Relaxed point defects in CaGeO3 (Pnma)

Each is one defect in a periodic cell, named by the atoms that it adds and removes. Nearby atoms may have rearranged, and its site needn't be the most stable one. Unless it was free, the lattice is the bulk crystal's, which may come from another functional.

One interstitial H atom (Ca16Ge16HO48, charge +1), loosely relaxed in r2SCAN:
81
Lattice="0 0 10.5217 -5.2855 -7.4486 5.2608 5.2855 -7.4486 5.2608" pbc="T T T"
Ca -0.187 -1.873 2.662
O 1.126 -3.464 3.745
O -1.511 -3.468 4.135
O -0.066 -5.586 4.93
Ge -5.28 -7.453 5.27
Ca -2.46 -5.586 5.275
Ca 2.861 -5.587 5.285
Ge -0.004 -3.717 5.257
Ge -0.002 -0.009 5.258
O 0.054 -1.866 5.612
O 1.536 -7.191 6.363
O -3.758 -7.139 6.44
O 1.535 -3.982 6.365
O -1.125 -7.189 6.784
O 4.165 -7.194 6.762
O -1.126 -3.985 6.781
O -2.6 -9.367 7.472
O 2.71 -9.306 7.551
Ca 0.335 -5.587 7.713
Ge 2.64 -11.157 7.908
Ca -0.173 -9.345 7.923
Ge -2.638 -7.565 7.878
Ge 2.655 -7.45 7.886
Ca -0.173 -1.831 7.923
O 2.626 -5.587 8.234
O -2.545 -5.587 8.351
H -1.669 -5.586 8.82
O -4.143 -7.714 9.011
O 1.124 -7.694 8.995
O 1.126 -3.48 8.998
O 1.152 -10.908 9.056
O -1.502 -10.926 9.374
O -1.529 -7.807 9.376
O 3.784 -7.699 9.388
O -1.526 -3.366 9.372
O -0.279 -5.587 9.997
O -0.031 -13.036 10.184
Ca 2.444 -9.277 10.44
Ge 0.005 -11.169 10.531
Ca -2.832 -9.351 10.507
Ge -0.03 -7.44 10.488
Ca 2.871 -5.586 10.547
Ge -0.03 -3.734 10.488
Ca -2.573 -5.587 10.774
O 0.079 -9.311 10.885
O 0.079 -1.862 10.885
O 1.466 -7.116 11.612
O 1.464 -4.058 11.615
O 1.526 -11.484 11.703
O -3.818 -7.233 11.695
O -1.122 -11.428 12.02
O -1.157 -7.178 12.006
O 4.13 -7.157 12.001
O -1.159 -3.995 12.003
O 2.686 -9.254 12.732
O -2.575 -9.316 12.813
Ca 0.171 -13.034 13.116
Ge -2.629 -11.172 13.147
Ge 2.648 -11.057 13.138
Ge 2.625 -7.421 13.132
Ca 0.165 -5.585 13.13
Ge 2.625 -3.753 13.132
Ca -0.186 -9.302 13.184
Ge -2.646 -7.465 13.17
O -2.714 -5.587 13.474
O 2.566 -5.587 13.516
O 1.145 -10.907 14.275
O -4.135 -7.715 14.314
O 1.124 -7.709 14.264
O -1.499 -10.922 14.646
O 3.783 -7.696 14.637
O -1.513 -7.705 14.66
O 0.012 -13.035 15.425
Ca -2.842 -9.344 15.702
Ge -0.002 -11.164 15.78
Ca 2.453 -9.271 15.766
Ge -0.004 -7.456 15.779
O 0.054 -9.308 16.134
O 1.466 -11.391 16.959
O -1.156 -11.465 17.259
Ca 0.152 -13.034 18.401

One interstitial Na atom (Ca16Ge16NaO48, charge +1), loosely relaxed in r2SCAN:
81
Lattice="0 0 10.5217 -5.2855 -7.4486 5.2608 5.2855 -7.4486 5.2608" pbc="T T T"
Ca -0.195 -1.865 2.692
O 1.111 -3.532 3.712
O -1.538 -3.377 4.213
O -0.079 -5.573 4.931
Ge -5.274 -7.456 5.286
Ge 0.002 -7.445 5.267
Ca -2.434 -5.553 5.335
Ca 2.823 -5.635 5.257
Ge 0.103 -3.747 5.264
O 0.397 -1.865 5.627
O -3.764 -7.163 6.38
O 1.53 -7.189 6.381
O 1.555 -4.068 6.411
O -1.125 -7.197 6.767
O 4.17 -7.22 6.804
O -1.072 -3.865 6.808
O -2.607 -9.313 7.546
O 2.616 -9.313 7.604
Ca -0.274 -9.314 7.854
Ge -2.653 -7.437 7.873
Ge 2.652 -7.425 7.891
Ca 0.186 -5.571 7.854
Ca -0.061 -1.865 8.085
O -2.671 -5.556 8.187
O 2.618 -5.608 8.299
O 1.021 -7.643 8.948
O 1.021 -10.984 8.95
O -4.176 -7.645 8.97
O 1.165 -3.49 9.047
O -1.56 -10.981 9.391
O -1.561 -7.644 9.392
O -1.502 -3.436 9.415
O 3.747 -7.799 9.476
Ca 1.966 -9.313 10.039
O -0.086 -13.069 10.172
O -0.085 -5.558 10.173
Ge -0.062 -11.241 10.522
Ca -2.666 -9.312 10.525
Ge -5.183 -7.43 10.524
Ge -0.062 -7.386 10.522
Ca -2.462 -5.541 10.516
Ge 0.012 -3.722 10.547
Ca 2.851 -5.625 10.597
O -0.123 -9.313 10.805
O 0.098 -1.865 10.886
Na 3.739 -9.313 11.261
O 1.51 -11.364 11.6
O 1.512 -7.263 11.598
O 1.52 -4.015 11.644
O -3.729 -7.109 11.668
O -1.13 -11.459 12.037
O -1.128 -7.168 12.038
O 4.215 -7.312 12.072
O -1.116 -3.958 12.062
O -2.574 -9.313 12.833
O 2.528 -9.313 12.902
Ca 0.194 -13.03 13.131
Ca 0.194 -5.596 13.131
Ge 2.633 -3.741 13.136
Ge -2.619 -11.19 13.173
Ge 2.637 -11.162 13.169
Ca -0.127 -9.315 13.176
Ge 2.637 -7.466 13.17
Ge -2.618 -7.436 13.173
Ge -2.633 -3.751 13.152
O 2.613 -5.623 13.45
O -2.667 -5.569 13.559
O 1.122 -10.975 14.291
O -4.122 -7.686 14.305
O 1.119 -7.653 14.288
O -1.493 -10.923 14.661
O -1.495 -7.703 14.664
O 3.782 -7.742 14.679
O -0.08 -13.053 15.452
Ca -2.792 -9.313 15.745
Ge 0.002 -11.182 15.789
Ca 2.447 -9.315 15.775
O 0.065 -9.313 16.118
O 1.529 -11.437 16.906
O -1.126 -11.43 17.287
Ca 0.187 -13.054 18.376

One interstitial Zn atom (Ca16Ge16O48Zn, charge +2), loosely relaxed in r2SCAN:
81
Lattice="0 0 10.5217 -5.2855 -7.4486 5.2608 5.2855 -7.4486 5.2608" pbc="T T T"
Ge -2.627 -3.715 2.626
Ge 2.616 -3.713 2.637
Ca -0.141 -1.867 2.645
O 1.13 -3.458 3.763
O -1.504 -3.492 4.133
O 0.034 -5.595 4.889
Ca -2.228 -5.594 5.169
Ca 2.84 -5.592 5.259
Ge 0.028 -3.735 5.26
Ge 0.01 -0.071 5.346
O 0.039 -1.903 5.623
O -3.68 -7.313 6.22
O 1.557 -7.195 6.378
O 1.548 -3.992 6.383
O -1.118 -7.149 6.776
O 4.293 -7.095 6.758
O -1.126 -4.04 6.77
O -2.635 -9.294 7.538
O 2.808 -9.277 7.542
Ca -0.243 -9.254 7.918
Ge -2.669 -7.466 7.88
Ge 2.621 -7.471 7.885
Ca 0.228 -5.591 7.856
Ge 2.622 -3.715 7.881
Ca -0.244 -1.937 7.914
O -3.026 -5.597 8.099
O 2.552 -5.594 8.27
O 1.11 -10.839 8.948
O -4.197 -7.682 9.029
O 1.129 -7.723 9.013
O 1.129 -3.464 9.014
O -1.569 -10.884 9.405
O -1.547 -7.634 9.374
O 3.787 -7.582 9.423
O -1.548 -3.556 9.371
O -0.043 -13.036 10.05
O -0.046 -5.594 10.16
Ge -0.039 -11.073 10.403
Ge -0.04 -0.12 10.4
Ca -2.832 -9.274 10.491
Ca 2.475 -9.277 10.458
Ge -0.018 -7.431 10.516
Ca -2.514 -5.594 10.532
Ge -0.019 -3.758 10.514
Ca 2.763 -5.593 10.696
O 0.004 -9.282 10.846
O -0.001 -1.908 10.846
O 1.589 -11.336 11.494
O -3.727 -7.286 11.64
O 1.49 -7.224 11.657
O 1.487 -3.964 11.66
Zn 0.832 -13.056 11.81
O -1.015 -11.529 12.019
O -1.136 -7.181 12.017
O -1.138 -4.008 12.013
O 4.145 -7.294 12.079
O -2.485 -9.355 12.805
O 2.647 -9.346 12.799
Ge 2.612 -11.176 13.142
Ge -2.627 -7.473 13.149
Ca 0.187 -5.593 13.092
Ca -0.145 -9.322 13.167
Ge 2.614 -7.477 13.159
O -2.737 -5.595 13.475
O 2.596 -5.595 13.46
Ca -0.456 -13.033 13.775
O -4.184 -7.792 14.204
O 1.084 -10.962 14.291
O 1.127 -7.732 14.283
O -1.499 -11.052 14.685
O 3.713 -7.75 14.669
O -1.507 -7.698 14.658
Ca -2.811 -9.363 15.717
O -0.005 -13.043 15.823
Ca 2.454 -9.364 15.751
Ge 0.028 -7.454 15.783
Ge 0.009 -11.116 15.872
O 0.043 -9.284 16.149
O 1.557 -11.35 16.903
O -1.14 -11.346 17.339
Ca 0.196 -13.045 18.294

One interstitial Zn atom (Ca16Ge16O48Zn), loosely relaxed in r2SCAN:
81
Lattice="0 0 10.5217 -5.2855 -7.4486 5.2608 5.2855 -7.4486 5.2608" pbc="T T T"
Ca -0.12 -1.765 2.615
O 1.094 -3.45 3.735
O -1.509 -3.531 4.158
O 0.051 -5.597 4.893
Ge 0.02 -3.74 5.237
Ge 0.053 -7.452 5.278
Ca -2.227 -5.62 5.257
Ca 2.827 -5.601 5.278
Ge -0.001 -0.04 5.33
O 0.009 -1.896 5.583
O -3.457 -7.268 6.388
O 1.594 -7.22 6.354
O 1.508 -3.97 6.375
O -1.148 -4.041 6.736
O -0.967 -7.181 6.835
O 4.151 -7.06 6.952
O -2.647 -9.288 7.535
O 2.832 -9.281 7.578
Ca -0.327 -2.039 7.82
Ge 2.654 -11.156 7.928
Ge -2.653 -11.129 7.925
Ca -0.222 -9.242 7.902
Ge -2.59 -7.421 7.946
Ge 2.646 -7.418 7.924
Ca 0.227 -5.554 7.87
O -2.717 -5.596 8.321
O 2.537 -5.53 8.34
O 1.187 -10.709 9.024
O 1.136 -7.711 9.021
O -4.191 -7.631 9.044
O 1.134 -3.426 8.999
O -1.594 -10.635 9.392
O -1.506 -7.718 9.438
O -1.531 -3.495 9.355
O 3.766 -7.566 9.501
O -0.29 -12.685 9.825
O -0.049 -5.601 10.147
Ge -0.074 -0.298 10.152
Ge -0.085 -11 10.409
Ca 2.5 -9.287 10.419
Ca -2.919 -9.247 10.5
Ge 0.003 -7.441 10.531
Ge -0.009 -3.785 10.509
Ca -2.459 -5.565 10.596
Ca 2.813 -5.56 10.666
O -0.002 -1.988 10.857
O 0.12 -9.27 10.955
Zn 0.512 -13.406 11.377
O 1.422 -11.643 11.628
O -3.711 -7.243 11.598
O 1.509 -7.162 11.632
O 1.508 -3.979 11.661
O -1.136 -11.49 12.025
O -1.107 -7.136 12.039
O -1.164 -4.043 12.026
O 4.154 -7.325 12.095
O 2.527 -9.429 12.707
O -2.409 -9.346 12.743
Ge 2.574 -11.257 13.139
Ge -2.654 -11.148 13.135
Ge -2.597 -7.487 13.126
Ge 2.571 -7.505 13.11
Ca 0.222 -5.56 13.11
Ca -0.141 -9.36 13.232
O -2.775 -5.609 13.537
O 2.598 -5.583 13.483
Ca -0.243 -12.927 13.665
O -4.134 -7.961 14.027
O 1.084 -7.71 14.246
O 1.096 -10.993 14.335
O 3.619 -7.925 14.54
O -1.481 -10.995 14.701
O -1.513 -7.697 14.691
O -0.056 -13.02 15.799
Ca 2.454 -9.395 15.816
Ca -2.825 -9.33 15.758
Ge -0.001 -11.12 15.892
O 0.074 -9.293 16.139
O 1.539 -11.367 16.946
O -1.116 -11.342 17.376
Ca 0.215 -13.073 18.23

One interstitial S atom (Ca16Ge16O48S), loosely relaxed in r2SCAN:
81
Lattice="0 0 10.5217 -5.2855 -7.4486 5.2608 5.2855 -7.4486 5.2608" pbc="T T T"
Ca -0.239 -1.916 2.651
O 1.141 -3.468 3.74
O -1.53 -3.464 4.124
O -0.049 -5.587 4.875
Ge 0.007 -3.72 5.243
Ca -2.445 -5.586 5.254
Ca 2.85 -5.586 5.282
O 0.047 -1.858 5.603
O -3.778 -7.186 6.342
O 1.535 -7.176 6.367
O 1.534 -3.997 6.369
O -1.099 -7.212 6.723
O 4.158 -7.204 6.741
O -1.102 -3.964 6.72
O -2.533 -9.4 7.426
O 2.657 -9.304 7.526
Ge -2.691 -7.672 7.813
Ca 0.304 -5.587 7.827
Ge 2.621 -11.138 7.907
Ca -0.151 -9.323 7.891
Ge 2.662 -7.451 7.868
Ca -0.151 -1.851 7.891
O 2.641 -5.587 8.212
S -2.332 -5.587 8.369
O 1.123 -10.919 8.997
O -4.18 -7.893 8.964
O 1.146 -7.683 8.996
O 1.148 -3.491 8.999
O -1.513 -10.909 9.383
O -1.478 -7.871 9.397
O 3.782 -7.74 9.355
O -3.486 -5.587 9.411
O -1.476 -3.301 9.395
O -0.058 -13.035 10.145
O -0.007 -5.586 10.215
Ca 2.457 -9.28 10.418
Ge -0.001 -11.167 10.501
Ca -2.863 -9.335 10.485
Ge 0 -7.484 10.497
Ca 2.741 -5.586 10.532
Ge 0.001 -3.689 10.497
Ge -0.001 -0.006 10.502
O 0.122 -9.324 10.885
O 0.124 -1.849 10.885
Ca -2.23 -5.586 11.048
O 1.507 -11.434 11.604
O -3.781 -7.196 11.642
O 1.508 -7.181 11.641
O 1.506 -3.992 11.644
O -1.129 -11.418 11.999
O 4.165 -7.184 12.018
O -1.087 -7.259 12.076
O -1.088 -3.913 12.073
O 2.753 -9.222 12.687
O -2.628 -9.318 12.787
Ca 0.089 -13.034 13.123
Ge -2.624 -11.171 13.129
Ge 2.594 -10.949 13.074
Ge 2.662 -7.415 13.13
Ca 0.243 -5.586 13.113
Ge 2.662 -3.758 13.13
Ca -0.24 -9.258 13.172
Ge -2.665 -7.483 13.167
O -2.674 -5.587 13.451
O 2.595 -5.587 13.512
O 1.107 -10.729 14.227
O -4.163 -7.703 14.257
O 1.14 -7.705 14.259
O -1.502 -10.881 14.613
O -1.53 -7.71 14.648
O 3.772 -7.712 14.647
O -0.313 -13.035 15.438
Ge 0.007 -14.882 15.746
Ge 0.008 -11.189 15.745
Ca -2.827 -9.342 15.679
Ca 2.423 -9.286 15.745
Ge 0.007 -7.454 15.765
O 0.047 -9.316 16.124
O 1.503 -11.427 16.906
O -1.123 -11.438 17.276
Ca 0.177 -13.034 18.344

One interstitial S atom (Ca16Ge16O48S, charge +2), loosely relaxed in r2SCAN:
81
Lattice="0 0 10.5217 -5.2855 -7.4486 5.2608 5.2855 -7.4486 5.2608" pbc="T T T"
Ca -0.104 -1.772 2.603
O 1.2 -3.419 3.724
O -1.334 -3.354 3.999
O -0.124 -5.568 4.871
Ca -2.628 -6.178 5.163
Ge 0.153 -3.733 5.177
Ca 2.841 -5.58 5.29
S -2.565 -3.751 5.374
O 0.054 -1.884 5.629
O 1.471 -7.135 6.386
O 1.464 -4.028 6.41
O -3.924 -7.298 6.558
O -1.335 -3.965 6.596
O -1.182 -7.179 6.738
O 4.069 -7.147 6.673
O -2.539 -9.311 7.541
O 2.707 -9.28 7.533
Ge 2.627 -7.413 7.845
Ca 0.14 -5.578 7.838
Ge -2.624 -7.453 7.938
Ge 2.64 -3.721 7.902
Ca -0.178 -1.802 7.945
Ca -0.142 -9.301 7.958
O 2.568 -5.564 8.238
O -2.681 -5.576 8.315
O 1.189 -10.922 9.049
O 1.161 -7.647 9.023
O 1.121 -3.451 8.997
O -4.063 -7.738 9.116
O 3.918 -7.571 9.252
O -1.492 -10.898 9.391
O -1.462 -7.737 9.388
O -1.469 -3.414 9.355
O -0.095 -5.571 10.145
O -0.002 -13.028 10.166
Ge -0.064 -11.153 10.524
Ca -2.796 -9.295 10.482
Ca 2.565 -8.756 10.546
Ge -5.24 -7.441 10.529
Ge -0.012 -7.422 10.519
Ca 2.857 -5.516 10.546
Ge 0.011 -3.727 10.509
Ca -2.475 -5.611 10.614
O 0.02 -1.86 10.83
O 0.138 -9.312 10.883
O 1.523 -3.957 11.631
O -3.803 -7.205 11.713
O 1.471 -7.086 11.676
O 1.395 -11.541 11.848
O -1.157 -11.45 12.016
O -1.133 -7.208 12.005
O 4.085 -7.222 11.952
O -1.131 -3.971 11.982
O -2.588 -9.332 12.775
O 2.641 -9.316 12.823
Ge -2.612 -7.485 13.116
Ca 0.164 -5.57 13.095
Ge -2.623 -3.705 13.079
Ca 0.092 -13.11 13.19
Ca -0.162 -9.313 13.179
Ge 2.616 -7.418 13.18
Ge 2.568 -11.16 13.337
O -2.637 -5.584 13.459
O 2.591 -5.568 13.515
O 1.139 -7.696 14.294
O 1.106 -10.862 14.365
O -4.069 -7.689 14.363
O -1.461 -7.811 14.609
O 3.803 -7.692 14.602
O -1.507 -10.934 14.669
O 0.007 -13.021 15.494
Ge -0.005 -11.147 15.826
Ca -2.834 -9.385 15.764
Ca 2.474 -9.264 15.762
Ge 5.242 -7.456 15.783
Ge 0.014 -7.45 15.78
O 0.069 -9.293 16.184
O 1.51 -11.418 16.929
O -1.115 -11.443 17.303
Ca 0.199 -13.057 18.365
Ge -2.612 -11.166 18.393

One interstitial S atom (Ca16Ge16O48S, charge +4), loosely relaxed in r2SCAN:
81
Lattice="0 0 10.5217 -5.2855 -7.4486 5.2608 5.2855 -7.4486 5.2608" pbc="T T T"
Ge -2.634 -3.722 2.633
Ge 2.602 -3.68 2.599
Ca -0.151 -1.84 2.718
O 1.129 -3.46 3.736
O -1.519 -3.52 4.138
O 0.149 -5.586 4.911
Ca -2.079 -5.586 5.091
Ge 0.035 -3.716 5.24
Ca 2.722 -5.586 5.277
Ge 0.013 -0.02 5.323
O -0.002 -1.872 5.514
O -3.67 -6.882 6.184
O 1.535 -7.272 6.367
O 1.535 -3.9 6.371
O 4.233 -7.199 6.674
O -1.112 -7.166 6.762
O -1.113 -4.008 6.76
O -2.695 -9.191 7.482
O 2.767 -9.301 7.59
Ca -0.183 -9.235 7.821
Ca -0.185 -1.938 7.823
Ge 2.597 -7.481 7.878
Ca 0.205 -5.586 7.859
Ge 2.598 -3.691 7.879
Ge -2.552 -7.415 8.011
Ge -2.552 -3.757 8.01
O 2.578 -5.586 8.16
O -2.674 -5.586 8.29
O 1.064 -10.854 9.018
O 1.137 -7.698 9.03
O -4.167 -7.589 9.005
O 1.139 -3.473 9.033
O -1.62 -10.824 9.371
O -1.468 -7.776 9.441
O 3.804 -7.543 9.366
O -1.466 -3.395 9.437
O -0.077 -5.586 10.155
O 0.049 -13.035 10.257
Ge -0.164 -10.876 10.374
Ca 2.543 -9.237 10.435
Ge -0.164 -0.295 10.374
Ca -2.891 -9.263 10.527
Ge 0.006 -7.411 10.549
Ge 0.005 -3.761 10.549
Ca 2.769 -5.584 10.618
Ca -2.5 -5.587 10.651
O 0.169 -9.245 10.97
O 0.168 -1.927 10.969
O 1.615 -11.739 11.445
S 0.781 -13.035 11.646
O 1.516 -7.163 11.649
O -3.76 -7.306 11.669
O 1.513 -4.008 11.653
O -1.052 -11.422 11.933
O -1.134 -7.16 12.042
O -1.136 -4.011 12.039
O 4.139 -7.352 12.064
O 2.59 -9.429 12.742
O -2.518 -9.319 12.85
Ge 2.601 -7.491 13.121
Ca 0.242 -5.585 13.093
Ca -0.151 -9.334 13.24
Ge -2.635 -7.45 13.154
O -2.814 -5.586 13.469
O 2.706 -5.585 13.475
Ca -0.449 -13.036 13.714
O 1.119 -11.032 14.268
O -4.223 -7.767 14.277
O 1.126 -7.71 14.253
O -1.479 -11.077 14.625
O 3.663 -7.795 14.634
O -1.522 -7.652 14.662
Ca -2.742 -9.384 15.697
O -0.047 -13.035 15.847
Ge 0.014 -11.152 15.844
Ca 2.395 -9.359 15.788
Ge 0.035 -7.456 15.761
O -0.001 -9.3 16.034
O 1.524 -11.315 16.933
O -1.149 -11.269 17.319
Ca 0.119 -13.034 18.292

One interstitial S atom (Ca16Ge16O48S, charge +1, atomic moments summing to 0.8 μB), loosely relaxed in r2SCAN:
81
Lattice="0 0 10.5217 -5.2855 -7.4486 5.2608 5.2855 -7.4486 5.2608" pbc="T T T"
Ca -0.228 -1.916 2.653
O 1.143 -3.476 3.742
O -1.522 -3.466 4.129
O -0.057 -5.589 4.91
Ca -2.465 -5.586 5.233
Ge 0.001 -3.716 5.249
Ca 2.851 -5.587 5.282
O 0.043 -1.86 5.61
O -3.766 -7.162 6.405
O 1.533 -7.182 6.366
O 1.531 -3.992 6.37
O -1.109 -7.217 6.746
O 4.146 -7.224 6.728
O -1.114 -3.965 6.741
O -2.537 -9.437 7.398
O 2.653 -9.307 7.542
Ge -2.663 -7.729 7.835
Ca 0.336 -5.589 7.774
Ge 2.626 -11.135 7.915
Ca -0.133 -9.351 7.897
Ge 2.658 -7.458 7.868
Ca -0.133 -1.825 7.901
O 2.663 -5.588 8.193
S -2.401 -5.572 8.311
O 1.141 -10.93 9.024
O -4.153 -7.898 8.976
O 1.143 -7.671 8.992
O 1.145 -3.504 8.996
O 3.799 -7.726 9.343
O -1.496 -10.915 9.367
O -1.49 -7.88 9.38
O -3.443 -5.594 9.395
O -1.485 -3.298 9.381
O -0.146 -5.589 10.114
O -0.042 -13.035 10.177
Ca 2.463 -9.263 10.396
Ge 0.003 -11.163 10.509
Ca -2.853 -9.358 10.502
Ge -0.003 -7.476 10.489
Ge -5.273 -7.444 10.493
Ca 2.786 -5.587 10.522
Ge -0.003 -3.697 10.489
Ge 0.004 -0.007 10.513
O 0.131 -9.318 10.88
O 0.137 -1.85 10.884
Ca -2.257 -5.588 11.099
O 1.512 -11.443 11.649
O 1.486 -7.13 11.626
O 1.484 -4.043 11.629
O -3.791 -7.201 11.662
O -1.142 -11.394 11.986
O 4.154 -7.152 11.998
O -1.092 -7.262 12.068
O -1.092 -3.912 12.066
O 2.753 -9.181 12.656
O -2.635 -9.314 12.807
Ca 0.006 -13.033 13.102
Ge -2.628 -11.165 13.13
Ge 2.607 -10.885 13.084
Ge 2.657 -7.395 13.124
Ca 0.231 -5.586 13.143
Ge 2.656 -3.775 13.123
Ca -0.232 -9.258 13.173
Ge -2.659 -7.486 13.178
O -2.665 -5.586 13.451
O 2.594 -5.586 13.524
O 1.128 -10.726 14.237
O -4.141 -7.691 14.292
O 1.143 -7.7 14.26
O -1.486 -10.897 14.602
O 3.789 -7.707 14.63
O -1.522 -7.708 14.654
O -0.257 -13.036 15.41
Ca -2.819 -9.358 15.66
Ge 0.012 -11.181 15.752
Ca 2.433 -9.266 15.759
Ge 0.003 -7.46 15.77
O 0.043 -9.316 16.13
O 1.495 -11.423 16.921
O -1.133 -11.469 17.256
Ca 0.169 -13.034 18.37

One interstitial S atom (Ca16Ge16O48S, charge +3, atomic moments summing to 0.8 μB), loosely relaxed in r2SCAN:
81
Lattice="0 0 10.5217 -5.2855 -7.4486 5.2608 5.2855 -7.4486 5.2608" pbc="T T T"
Ca -0.1 -1.756 2.597
O 1.169 -3.427 3.7
O -1.414 -3.327 4.109
O -0.143 -5.553 4.878
Ca -2.629 -6.305 5.137
Ge 0.19 -3.724 5.186
Ge 5.238 -7.459 5.268
Ca 2.845 -5.602 5.287
S -2.548 -3.887 5.346
O 0.089 -1.891 5.637
O 1.472 -7.142 6.391
O 1.477 -4.052 6.415
O -1.383 -3.905 6.547
O -3.944 -7.293 6.574
O -1.183 -7.192 6.73
O 4.07 -7.155 6.684
O -2.554 -9.31 7.544
O 2.708 -9.289 7.538
Ca 0.147 -5.594 7.847
Ca -0.149 -9.293 7.946
Ge -2.631 -7.451 7.933
Ge 2.628 -7.415 7.857
Ge 2.641 -3.725 7.908
Ca -0.156 -1.785 7.953
O 2.579 -5.57 8.241
O -2.69 -5.549 8.267
O 1.153 -7.652 9.024
O 1.115 -3.461 8.99
O -4.069 -7.718 9.117
O 1.304 -10.854 9.185
O 3.891 -7.607 9.283
O -1.491 -10.895 9.37
O -1.469 -7.708 9.373
O -1.47 -3.41 9.374
O 0.027 -13.007 10.18
O -0.102 -5.563 10.153
Ge -0.102 -11.139 10.525
Ca -2.783 -9.271 10.471
Ca 2.519 -8.827 10.533
Ge -5.25 -7.445 10.53
Ge -0.019 -7.41 10.514
Ca 2.859 -5.536 10.545
Ge 0.02 -3.726 10.514
Ca -2.49 -5.615 10.589
O 0.03 -1.861 10.83
O 0.085 -9.3 10.878
O 1.531 -3.966 11.621
O -3.809 -7.197 11.716
O 1.478 -7.113 11.664
O 1.463 -11.406 11.78
O -1.136 -11.451 12.028
O -1.145 -7.192 11.994
O 4.093 -7.233 11.959
O -1.105 -3.956 12.022
O -2.597 -9.337 12.765
O 2.657 -9.31 12.824
Ge -2.621 -3.706 13.047
Ge -2.612 -7.491 13.098
Ca 0.18 -5.591 13.092
Ca 0.095 -13.103 13.195
Ca -0.169 -9.3 13.181
Ge 2.625 -7.416 13.172
Ge 2.575 -11.132 13.363
O -2.65 -5.563 13.474
O 2.597 -5.565 13.507
O 1.089 -10.874 14.345
O 1.151 -7.686 14.294
O -4.064 -7.696 14.366
O -1.439 -7.831 14.582
O 3.811 -7.673 14.605
O -1.509 -10.938 14.666
O -0.001 -13.023 15.494
Ge -0.017 -11.148 15.82
Ca -2.828 -9.411 15.76
Ca 2.475 -9.239 15.766
Ge 0.024 -7.451 15.776
O 0.076 -9.296 16.175
O 1.49 -11.421 16.943
O -1.11 -11.432 17.308
Ca 0.179 -13.08 18.362
Ge -2.62 -11.167 18.379

One interstitial F atom (Ca16FGe16O48, charge -1), loosely relaxed in r2SCAN:
81
Lattice="0 0 10.5217 -5.2855 -7.4486 5.2608 5.2855 -7.4486 5.2608" pbc="T T T"
Ca -0.169 -1.867 2.697
O 1.134 -3.525 3.728
O -1.495 -3.434 4.123
O -0.105 -5.543 4.944
Ge 0.004 -7.416 5.242
Ca 2.808 -5.609 5.225
Ca -2.433 -5.567 5.338
Ge 0.003 -3.689 5.293
Ge 0.002 -0.045 5.293
O 0.401 -1.867 5.558
O -3.763 -7.196 6.358
O 1.53 -7.188 6.375
O 1.538 -4.04 6.4
O -1.105 -7.246 6.757
O 4.16 -7.201 6.758
O -1.087 -4.07 6.817
O -2.589 -9.316 7.525
O 2.668 -9.315 7.573
Ca -0.2 -9.316 7.827
Ge -2.646 -7.449 7.876
Ge 2.66 -7.429 7.876
Ca 0.201 -5.619 7.856
Ge 2.656 -3.741 7.89
Ca -0.126 -1.868 7.889
O -2.661 -5.591 8.168
O 2.598 -5.601 8.288
O 1.078 -10.945 8.965
O -4.153 -7.657 8.986
O 1.077 -7.686 8.963
O 1.134 -3.461 9.01
O -1.509 -10.941 9.375
O -1.51 -7.689 9.377
O 3.79 -7.748 9.386
O -1.506 -3.485 9.401
O -0.055 -13.042 10.165
Ca 2.233 -9.315 10.159
O -0.055 -5.589 10.165
Ge -0.016 -11.196 10.529
Ca -2.674 -9.315 10.506
Ge -0.016 -7.436 10.528
Ca -2.479 -5.572 10.484
Ge 0.004 -3.73 10.509
Ca 2.852 -5.615 10.598
O -0.036 -9.316 10.873
O 0.056 -1.867 10.888
O 1.533 -11.383 11.607
F 3.569 -9.315 11.646
O 1.534 -7.248 11.604
O 1.521 -3.987 11.622
O -3.745 -7.143 11.657
O -1.129 -11.473 12.024
O -1.127 -7.159 12.026
O -1.128 -3.981 12.016
O 4.199 -7.113 12.08
O -2.56 -9.316 12.815
Ca 0.196 -13.075 13.142
Ge 2.643 -11.126 13.125
Ge 2.642 -7.505 13.125
Ca 0.194 -5.555 13.141
Ge -2.626 -3.753 13.138
Ge 2.639 -3.734 13.138
Ge -2.63 -7.441 13.151
Ca -0.115 -9.317 13.271
O 2.226 -9.315 13.401
O 2.624 -5.592 13.43
O -2.687 -5.582 13.549
O 1.064 -11.187 14.259
O -4.154 -7.722 14.268
O 1.058 -7.445 14.255
O -1.532 -10.926 14.669
O -1.534 -7.705 14.672
O 3.778 -7.697 14.664
O -0.105 -13.089 15.466
Ca -2.846 -9.316 15.726
Ge 0.004 -11.216 15.764
Ca 2.506 -9.316 15.752
Ge -5.281 -7.453 15.769
O 0.136 -9.316 16.02
O 1.528 -11.444 16.9
O -1.107 -11.385 17.277
Ca 0.201 -13.012 18.377
